Relaxed surfaces of YZr2N3 (P4/nmm)

Miller indices refer to the conventional cell with roughly a = 3.3 Å, c = 14.1 Å. A slab's termination, or an adsorbate's site, needn't be the most stable one. Unless it was free, the lattice is the bulk crystal's, which may come from another functional.

A (110) slab (30 N, 10 Y and 20 Zr atoms), relaxed in r2SCAN:
60
Lattice="4.6858 0 0 0 14.031 0 0 0 24.6716" pbc="T T F"
Y 2.343 1.298 7.518
N 0 1.377 7.548
Y 0 12.733 7.518
N 2.343 12.654 7.548
N 2.343 3.648 7.718
N 0 5.868 7.699
N 2.343 8.163 7.699
N 0 10.383 7.718
Zr 0 3.648 7.84
Zr 2.343 10.383 7.84
Zr 2.343 5.907 7.893
Zr 0 8.124 7.893
Y 0 1.192 9.932
N 2.343 1.267 9.873
N 0 12.764 9.873
Y 2.343 12.839 9.932
N 0 3.579 10.007
Zr 2.343 3.557 10.03
Zr 0 10.474 10.03
N 2.343 10.452 10.007
Zr 0 5.877 10.064
N 2.343 5.855 10.062
N 0 8.176 10.062
Zr 2.343 8.154 10.064
Y 2.343 1.208 12.336
N 0 1.25 12.336
Zr 0 3.551 12.336
N 2.343 3.573 12.336
N 0 5.86 12.336
Zr 2.343 5.869 12.336
Zr 0 8.162 12.336
N 2.343 8.171 12.336
N 0 10.458 12.336
Zr 2.343 10.48 12.336
Y 0 12.823 12.336
N 2.343 12.781 12.336
Zr 2.343 3.557 14.641
Zr 0 5.877 14.608
N 2.343 5.855 14.61
N 0 8.176 14.61
Zr 2.343 8.154 14.608
Zr 0 10.474 14.641
Y 0 1.192 14.739
N 0 3.579 14.665
N 2.343 10.452 14.665
Y 2.343 12.839 14.739
N 2.343 1.267 14.798
N 0 12.764 14.798
Zr 0 3.648 16.831
Zr 2.343 5.907 16.779
Zr 0 8.124 16.779
Zr 2.343 10.383 16.831
N 2.343 3.648 16.953
N 0 5.868 16.972
N 2.343 8.163 16.972
N 0 10.383 16.953
N 0 1.377 17.124
N 2.343 12.654 17.124
Y 2.343 1.298 17.153
Y 0 12.733 17.153

A (001) slab (6 N, 2 Y and 4 Zr atoms), relaxed in r2SCAN:
12
Lattice="3.3134 0 0 0 3.3134 0 0 0 26.8713" pbc="T T F"
Y 2.485 2.485 7.681
N 0.828 0.828 7.77
Zr 0.828 0.828 10.028
N 2.485 2.485 9.998
N 0.828 0.828 12.291
Zr 2.485 2.485 12.313
Zr 0.828 0.828 14.559
N 2.485 2.485 14.581
Zr 2.485 2.485 16.843
N 0.828 0.828 16.873
N 2.485 2.485 19.102
Y 0.828 0.828 19.19

A (111) slab (30 N, 10 Y and 20 Zr atoms), relaxed in r2SCAN:
60
Lattice="4.6858 0 0 2.3429 14.2253 0 0 0 26.4494" pbc="T T F"
Y 4.686 1.396 7.444
N 2.343 1.498 7.515
N 4.686 3.495 8.105
Zr 2.343 3.487 8.24
N 2.343 5.69 8.46
Zr 4.686 5.676 8.676
N 4.686 7.889 8.886
Zr 2.343 7.828 9.069
N 2.343 10.032 9.286
Zr 4.686 10.026 9.417
Y 2.343 12.316 9.468
N 4.686 12.264 9.503
Y 2.343 0.536 9.696
N 4.686 0.657 9.668
N 2.343 2.953 10.325
Zr 4.686 2.968 10.353
Zr 2.343 5.237 10.804
N 4.686 5.209 10.792
N 2.343 7.498 11.208
Zr 4.686 7.457 11.212
N 4.686 9.726 11.567
Zr 2.343 9.76 11.603
N 2.343 12.019 11.815
Y 4.686 12.091 11.885
Y 4.686 0.219 12.161
N 2.343 0.283 12.17
Zr 2.342 2.517 12.575
N 4.686 2.549 12.599
N 2.343 4.8 13.012
Zr 4.686 4.823 13.011
Zr 2.343 7.087 13.438
N 4.686 7.11 13.437
N 2.342 9.361 13.85
Zr 4.686 9.393 13.875
N 4.686 11.627 14.279
Y 2.343 11.691 14.288
Y 4.686 14.045 14.564
N 2.343 14.116 14.635
Zr 4.686 2.15 14.847
N 2.343 2.184 14.883
N 4.686 4.412 15.241
Zr 2.343 4.453 15.237
Zr 4.686 6.673 15.645
N 2.343 6.701 15.657
Zr 2.343 8.942 16.096
N 4.686 8.957 16.125
N 2.343 11.253 16.781
Y 4.686 11.374 16.753
N 4.686 13.871 16.947
Zr 2.342 1.884 17.033
Y 2.343 13.819 16.982
N 4.686 1.878 17.163
Zr 4.686 4.082 17.38
N 2.343 4.021 17.564
Zr 2.343 6.234 17.773
N 4.686 6.22 17.99
Zr 4.686 8.423 18.21
N 2.343 8.415 18.345
N 4.686 10.412 18.934
Y 2.343 10.514 19.005

A (112) slab (30 N, 10 Y and 20 Zr atoms), relaxed in r2SCAN:
60
Lattice="4.6858 0 0 0 14.7927 0 0 0 27.8543" pbc="T T F"
Y 0 1.273 7.491
N 2.343 1.358 7.576
N 0 3.277 8.436
Zr 2.343 3.254 8.57
N 2.343 5.363 9.175
Zr 0 5.31 9.393
Y 2.343 0.216 9.597
N 0 0.369 9.592
N 0 7.44 9.987
Zr 2.343 7.345 10.163
N 2.343 2.339 10.545
Zr 0 2.366 10.598
N 2.343 9.455 10.761
Zr 0 9.441 10.883
N 0 11.603 11.325
Y 2.343 11.672 11.277
N 0 4.499 11.402
Zr 2.343 4.504 11.416
Y 0 14.036 11.809
N 2.343 14.093 11.844
Zr 0 6.624 12.21
N 2.343 6.664 12.216
N 0 1.521 12.703
Zr 2.343 1.53 12.704
N 0 8.792 12.955
Zr 2.343 8.83 13.012
Zr 0 3.723 13.518
N 2.343 3.709 13.522
N 2.343 10.998 13.572
Y 0 11.06 13.667
Y 2.343 13.331 14.187
N 0 5.888 14.333
Zr 2.343 5.875 14.336
N 0 13.393 14.282
Zr 0 0.768 14.842
N 2.343 0.806 14.9
Zr 0 8.068 15.15
N 2.343 8.077 15.151
N 0 2.934 15.639
Zr 2.343 2.973 15.644
N 0 10.297 16.01
Y 2.343 10.354 16.045
Zr 0 5.094 16.439
N 2.343 5.098 16.452
N 2.343 12.787 16.529
Y 0 12.719 16.577
Zr 2.343 0.157 16.972
N 0 0.142 17.093
Zr 2.343 7.231 17.256
N 0 7.259 17.309
Zr 0 2.253 17.692
N 2.343 2.158 17.867
N 2.343 9.229 18.262
Y 0 9.382 18.257
Zr 2.343 4.288 18.462
N 0 4.234 18.679
Zr 0 6.344 19.284
N 2.343 6.32 19.418
N 0 8.24 20.278
Y 2.343 8.325 20.363
